Relaxed crystal structures

Bi2MnTe4 (R-3m), relaxed in vdW-DF-cx:
{"group": "R-3m", "cell": {"a": 4.287, "c": 40.623}, "sites": [["Bi", "6c", 0, 0, 0.4228], ["Mn", "3a", 0, 0, 0], ["Te", "6c", 0, 0, 0.133], ["Te", "6c", 0, 0, 0.2966]]}

FeGa2S4 (P-3m1), relaxed in vdW-DF-cx:
{"group": "P-3m1", "cell": {"a": 3.553, "c": 11.818}, "sites": [["Fe", "1a", 0, 0, 0], ["Ga", "2d", "1/3", "2/3", 0.2765], ["S", "2d", "1/3", "2/3", 0.0865], ["S", "2d", "1/3", "2/3", 0.6321]]}
